Relaxed structures from a DFT study of these cases:
- Cu on W's site in WSi2 (I4/mmm)
- Cu on Si's site in WSi2 (I4/mmm)

They can include metastable forms and reference structures, such as a clean host or a free molecule. Learned potentials proposed many of the starting structures, and made any amorphous part.

A periodic cell (CuSi150W74), relaxed in r2SCAN:
225
Lattice="-16.0581 0 0 0 16.0581 0 8.029 8.029 -11.7061" pbc="T T T"
Si -6.414 9.645 -10.433
Si -3.209 9.644 -10.413
Si 0 9.635 -10.418
Si 3.209 9.644 -10.413
Si 6.414 9.645 -10.433
Si -6.415 12.849 -10.413
Si 0 12.848 -10.418
Si 6.415 12.849 -10.413
Si -3.208 12.85 -10.419
Si 3.208 12.85 -10.419
Si -6.423 16.058 -10.418
Si -3.21 16.058 -10.418
Si 0 16.058 -10.416
Si 3.21 16.058 -10.418
Si 6.423 16.058 -10.418
Si -6.415 19.267 -10.413
Si -3.208 19.266 -10.419
Si 0 19.269 -10.418
Si 3.208 19.266 -10.419
Si 6.415 19.267 -10.413
Si -6.414 22.472 -10.433
Si -3.209 22.473 -10.413
Si 0 22.481 -10.418
Si 3.209 22.473 -10.413
Si 6.414 22.472 -10.433
Si -8.029 8.029 -9.071
Si -4.812 8.029 -9.101
Si -1.606 8.029 -9.092
Si 1.606 8.029 -9.092
Si 4.812 8.029 -9.101
Si -8.029 11.246 -9.101
Si -4.818 11.24 -9.094
Si -1.604 11.242 -9.093
Si 1.604 11.242 -9.093
Si 4.818 11.24 -9.094
Si -8.029 14.452 -9.092
Si -4.816 14.454 -9.093
Si -1.605 14.453 -9.092
Si 1.605 14.453 -9.092
Si 4.816 14.454 -9.093
Si -8.029 17.665 -9.092
Si -4.816 17.662 -9.093
Si -1.605 17.663 -9.092
Si 1.605 17.663 -9.092
Si 4.816 17.662 -9.093
Si -8.029 20.87 -9.101
Si -4.818 20.876 -9.094
Si -1.604 20.874 -9.093
Si 1.604 20.874 -9.093
Si 4.818 20.876 -9.094
W -9.632 6.426 -7.818
W -6.426 6.426 -7.818
W -3.212 6.422 -7.803
W 0 6.423 -7.805
W 3.212 6.422 -7.803
W -9.632 9.632 -7.818
W -6.426 9.632 -7.818
W -3.212 9.636 -7.803
W 0 9.635 -7.805
W 3.212 9.636 -7.803
W -9.636 12.846 -7.803
W -6.422 12.846 -7.803
W -3.212 12.846 -7.805
W 0 12.849 -7.801
W 3.212 12.846 -7.805
W -9.635 16.058 -7.805
W -6.423 16.058 -7.805
W -3.21 16.058 -7.801
W 0 16.058 -7.795
W 3.21 16.058 -7.801
W -9.636 19.27 -7.803
W -6.422 19.27 -7.803
W -3.212 19.27 -7.805
W 0 19.268 -7.801
W 3.212 19.27 -7.805
Si -11.24 4.818 -6.515
Si -8.029 4.814 -6.516
Si -4.818 4.818 -6.515
Si -1.607 4.817 -6.515
Si 1.607 4.817 -6.515
Si -11.244 8.029 -6.516
Si -8.029 8.029 -6.517
Si -4.814 8.029 -6.516
Si -1.606 8.029 -6.515
Si 1.606 8.029 -6.515
Si -11.24 11.24 -6.515
Si -8.029 11.244 -6.516
Si -4.818 11.24 -6.515
Si -1.607 11.241 -6.515
Si 1.607 11.241 -6.515
Si -11.241 14.452 -6.515
Si -8.029 14.452 -6.515
Si -4.817 14.452 -6.515
Si -1.607 14.451 -6.513
Si 1.607 14.451 -6.513
Si -11.241 17.665 -6.515
Si -8.029 17.664 -6.515
Si -4.817 17.665 -6.515
Si -1.607 17.665 -6.513
Si 1.607 17.665 -6.513
Si -9.636 6.422 -5.193
Si -6.422 6.422 -5.193
Si -3.212 6.422 -5.191
Si 0 6.423 -5.191
Si 3.212 6.422 -5.191
Si -9.636 9.636 -5.193
Si -6.422 9.636 -5.193
Si -3.212 9.636 -5.191
Si 0 9.635 -5.191
Si 3.212 9.636 -5.191
Si -9.636 12.846 -5.191
Si -6.422 12.846 -5.191
Si -3.211 12.847 -5.191
Si 0 12.843 -5.19
Si 3.211 12.847 -5.191
Si -9.635 16.058 -5.191
Si -6.423 16.058 -5.191
Si -3.215 16.058 -5.19
Si 0 16.058 -5.189
Si 3.215 16.058 -5.19
Si -9.636 19.27 -5.191
Si -6.422 19.27 -5.191
Si -3.211 19.269 -5.191
Si 0 19.273 -5.19
Si 3.211 19.269 -5.191
W -11.241 4.817 -3.901
W -8.029 4.819 -3.905
W -4.817 4.817 -3.901
W -1.607 4.817 -3.904
W 1.607 4.817 -3.904
W -11.239 8.029 -3.905
W -8.029 8.029 -3.911
W -4.819 8.029 -3.905
W -1.606 8.029 -3.901
W 1.606 8.029 -3.901
W -11.241 11.241 -3.901
W -8.029 11.239 -3.905
W -4.817 11.241 -3.901
W -1.607 11.241 -3.904
W 1.607 11.241 -3.904
W -11.241 14.451 -3.904
W -8.029 14.452 -3.901
W -4.817 14.451 -3.904
W -1.603 14.456 -3.888
W 1.603 14.456 -3.888
W -11.241 17.665 -3.904
W -8.029 17.664 -3.901
W -4.817 17.665 -3.904
W -1.603 17.661 -3.888
W 1.603 17.661 -3.888
Si -12.847 3.211 -2.612
Si -9.633 3.213 -2.613
Si -6.425 3.213 -2.613
Si -3.211 3.211 -2.612
Si 0 3.217 -2.605
Si -12.845 6.425 -2.613
Si -9.634 6.424 -2.615
Si -6.424 6.424 -2.615
Si -3.213 6.425 -2.613
Si 0 6.423 -2.614
Si -12.845 9.633 -2.613
Si -9.634 9.634 -2.615
Si -6.424 9.634 -2.615
Si -3.213 9.633 -2.613
Si 0 9.636 -2.614
Si -12.847 12.847 -2.612
Si -9.633 12.845 -2.613
Si -6.425 12.845 -2.613
Si -3.211 12.847 -2.612
Si 0 12.841 -2.605
Si -12.841 16.058 -2.605
Si -9.636 16.058 -2.614
Si -6.423 16.058 -2.614
Si -3.217 16.058 -2.605
Si 0 16.058 -2.635
Si -14.443 1.616 -1.274
Si -11.238 1.614 -1.293
Si -8.029 1.606 -1.288
Si -4.82 1.614 -1.293
Si -1.616 1.616 -1.274
Si -14.444 4.82 -1.293
Si -11.237 4.821 -1.287
Si -8.029 4.819 -1.289
Si -4.821 4.821 -1.287
Si -1.614 4.82 -1.293
Si -14.452 8.029 -1.288
Si -11.24 8.029 -1.289
Si -8.029 8.029 -1.29
Si -4.819 8.029 -1.289
Si -1.606 8.029 -1.288
Si -14.444 11.238 -1.293
Si -11.237 11.237 -1.287
Si -8.029 11.24 -1.289
Si -4.821 11.237 -1.287
Si -1.614 11.238 -1.293
Si -14.443 14.443 -1.274
Si -11.238 14.444 -1.293
Si -4.82 14.444 -1.293
Si -1.616 14.443 -1.274
Si -8.029 14.452 -1.288
W -12.842 0 0
W -9.649 0 0
W -6.409 0 0
W -3.216 0 0
Cu 0 0 0
W -12.838 3.22 0
W -9.632 3.213 0
W -6.426 3.213 0
W -3.22 3.22 0
W 0 3.216 0
W -12.845 6.426 0
W -9.633 6.425 0
W -6.425 6.425 0
W -3.213 6.426 0
W 0 6.409 0
W -12.845 9.632 0
W -9.633 9.633 0
W -6.425 9.633 0
W -3.213 9.632 0
W 0 9.649 0
W -12.838 12.838 0
W -9.632 12.845 0
W -6.426 12.845 0
W -3.22 12.838 0
W 0 12.842 0

A periodic cell (CuSi149W75), relaxed in r2SCAN:
225
Lattice="-16.0581 0 0 0 16.0581 0 8.029 8.029 -11.7061" pbc="T T T"
W -4.809 8.028 -11.705
W 1.597 8.028 -11.705
W -7.984 8.074 -11.675
W 4.772 8.074 -11.675
W 4.819 11.249 -11.705
W 8.028 11.249 -11.705
W 4.819 17.655 -11.705
W 8.028 17.655 -11.705
W -7.984 20.83 -11.675
W 4.772 20.83 -11.675
W -4.809 20.877 -11.705
W 1.597 20.877 -11.705
Si 6.423 22.481 -10.526
Si -6.428 9.63 -10.411
Si -3.214 9.633 -10.417
Si 0.003 9.633 -10.417
Si 3.216 9.63 -10.411
Si 6.423 9.63 -10.414
Si -6.425 12.844 -10.417
Si -3.212 12.846 -10.418
Si 0.001 12.846 -10.418
Si 3.213 12.844 -10.417
Si 6.423 12.844 -10.416
Si -6.425 16.061 -10.417
Si -3.212 16.059 -10.418
Si 0.001 16.059 -10.418
Si 3.213 16.061 -10.417
Si 6.423 16.06 -10.416
Si -6.428 19.274 -10.411
Si -3.214 19.272 -10.417
Si 0.003 19.272 -10.417
Si 3.216 19.274 -10.411
Si 6.423 19.275 -10.414
Si -6.428 22.481 -10.414
Si -3.214 22.481 -10.416
Si 0.002 22.481 -10.416
Si 3.217 22.481 -10.414
Si -8.036 8.022 -9.102
Si -4.819 8.029 -9.093
Si -1.606 8.029 -9.094
Si 1.608 8.029 -9.093
Si 4.825 8.022 -9.102
Si -8.029 11.239 -9.093
Si -4.818 11.24 -9.095
Si -1.606 11.24 -9.095
Si 1.607 11.24 -9.095
Si 4.817 11.239 -9.093
Si -8.029 14.452 -9.094
Si -4.818 14.452 -9.095
Si -1.606 14.452 -9.095
Si 1.607 14.452 -9.095
Si 4.818 14.452 -9.094
Si -8.029 17.666 -9.093
Si -4.818 17.665 -9.095
Si -1.606 17.665 -9.095
Si 1.607 17.665 -9.095
Si 4.817 17.666 -9.093
Si -8.036 20.883 -9.102
Si -4.819 20.875 -9.093
Si -1.606 20.876 -9.094
Si 1.608 20.875 -9.093
Si 4.825 20.883 -9.102
W -9.635 6.423 -7.811
W -6.419 6.423 -7.797
W -3.21 6.423 -7.803
W -0.001 6.423 -7.803
W 3.208 6.423 -7.797
W -9.635 9.639 -7.797
W -6.419 9.639 -7.798
W -3.211 9.634 -7.805
W -0.001 9.634 -7.805
W 3.208 9.639 -7.798
W -9.635 12.848 -7.803
W -6.424 12.848 -7.805
W -3.215 12.843 -7.812
W 0.003 12.843 -7.812
W 3.212 12.848 -7.805
W -9.635 16.057 -7.803
W -6.424 16.057 -7.805
W -3.215 16.061 -7.812
W 0.003 16.061 -7.812
W 3.212 16.057 -7.805
W -9.635 19.266 -7.797
W -6.419 19.266 -7.798
W -3.211 19.27 -7.805
W -0.001 19.27 -7.805
W 3.208 19.266 -7.798
Si -11.242 4.816 -6.518
Si -8.028 4.816 -6.518
Si -4.818 4.817 -6.513
Si -1.606 4.816 -6.513
Si 1.606 4.817 -6.513
Si -11.242 8.03 -6.518
Si -8.028 8.03 -6.518
Si -4.818 8.029 -6.513
Si -1.606 8.03 -6.513
Si 1.606 8.029 -6.513
Si -11.241 11.24 -6.513
Si -8.029 11.24 -6.513
Si -4.817 11.241 -6.513
Si -1.606 11.244 -6.513
Si 1.605 11.241 -6.513
Si -11.242 14.452 -6.513
Si -8.028 14.452 -6.513
Si -4.814 14.452 -6.513
Si -1.606 14.452 -6.522
Si 1.603 14.452 -6.513
Si -11.241 17.664 -6.513
Si -8.029 17.664 -6.513
Si -4.817 17.663 -6.513
Si -1.606 17.661 -6.513
Si 1.605 17.663 -6.513
Si -9.635 6.423 -5.198
Si -6.422 6.423 -5.192
Si -3.21 6.423 -5.191
Si -0.001 6.423 -5.191
Si 3.21 6.423 -5.192
Si -9.635 9.636 -5.192
Si -6.417 9.641 -5.189
Si -3.21 9.638 -5.19
Si -0.001 9.638 -5.19
Si 3.206 9.641 -5.189
Si -9.635 12.848 -5.191
Si -6.42 12.848 -5.19
Si -3.213 12.845 -5.189
Si 0.002 12.845 -5.189
Si 3.208 12.848 -5.19
Si -9.635 16.057 -5.191
Si -6.42 16.057 -5.19
Si -3.213 16.06 -5.189
Si 0.002 16.06 -5.189
Si 3.208 16.057 -5.19
Si -9.635 19.268 -5.192
Si -6.417 19.264 -5.189
Si -3.21 19.266 -5.19
Si -0.001 19.266 -5.19
Si 3.206 19.264 -5.189
W -1.606 14.452 -3.985
W -11.241 4.817 -3.902
W -8.029 4.817 -3.902
W -4.816 4.818 -3.901
W -1.606 4.819 -3.902
W 1.604 4.818 -3.901
W -11.241 8.029 -3.902
W -8.029 8.029 -3.902
W -4.816 8.029 -3.901
W -1.606 8.027 -3.902
W 1.604 8.029 -3.901
W -11.24 11.242 -3.901
W -8.03 11.242 -3.901
W -4.817 11.241 -3.904
W -1.606 11.234 -3.906
W 1.606 11.241 -3.904
W -11.239 14.452 -3.902
W -8.031 14.452 -3.902
W -4.825 14.452 -3.906
W 1.613 14.452 -3.906
W -11.24 17.663 -3.901
W -8.03 17.663 -3.901
W -4.817 17.664 -3.904
W -1.606 17.671 -3.906
W 1.606 17.664 -3.904
Si -12.849 3.209 -2.612
Si -9.635 3.21 -2.613
Si -6.42 3.209 -2.612
Si -3.207 3.2 -2.609
Si -0.005 3.2 -2.609
Si -12.848 6.423 -2.613
Si -9.635 6.423 -2.614
Si -6.421 6.423 -2.613
Si -3.21 6.423 -2.611
Si -0.002 6.423 -2.611
Si -12.849 9.638 -2.612
Si -9.635 9.637 -2.613
Si -6.42 9.638 -2.612
Si -3.207 9.646 -2.609
Si -0.005 9.646 -2.609
Si -9.635 12.848 -2.611
Si -12.858 12.851 -2.609
Si -6.412 12.851 -2.609
Si -3.144 12.914 -2.58
Si -0.067 12.914 -2.58
Si -3.144 15.991 -2.58
Si -0.067 15.991 -2.58
Si -12.858 16.053 -2.609
Si -9.635 16.056 -2.611
Si -6.412 16.053 -2.609
Si -14.459 1.599 -1.295
Si -11.244 1.602 -1.29
Si -8.026 1.602 -1.29
Si -4.811 1.599 -1.295
Si -1.606 1.569 -1.284
Si -14.456 4.814 -1.29
Si -11.242 4.816 -1.291
Si -8.028 4.816 -1.291
Si -4.814 4.814 -1.29
Si -1.606 4.812 -1.29
Si -14.456 8.032 -1.29
Si -11.242 8.03 -1.291
Si -8.028 8.03 -1.291
Si -4.814 8.032 -1.29
Si -1.606 8.035 -1.29
Si -14.459 11.247 -1.295
Si -11.244 11.244 -1.29
Si -8.026 11.244 -1.29
Si -4.811 11.247 -1.295
Si -1.606 11.278 -1.284
Si -14.489 14.452 -1.284
Si -11.246 14.452 -1.29
Si -8.023 14.452 -1.29
Si -4.78 14.452 -1.284
Cu -1.606 14.452 -1.322
W -9.635 0 0
W -12.846 3.212 -0.001
W -9.635 3.211 -0.001
W -6.424 3.212 -0.001
W -12.847 6.423 -0.001
W -9.635 6.423 -0.003
W -6.423 6.423 -0.001
W -3.212 6.423 0
W 0 6.423 0
W -12.846 9.634 -0.001
W -9.635 9.635 -0.001
W -6.424 9.634 -0.001
W -9.635 12.846 0
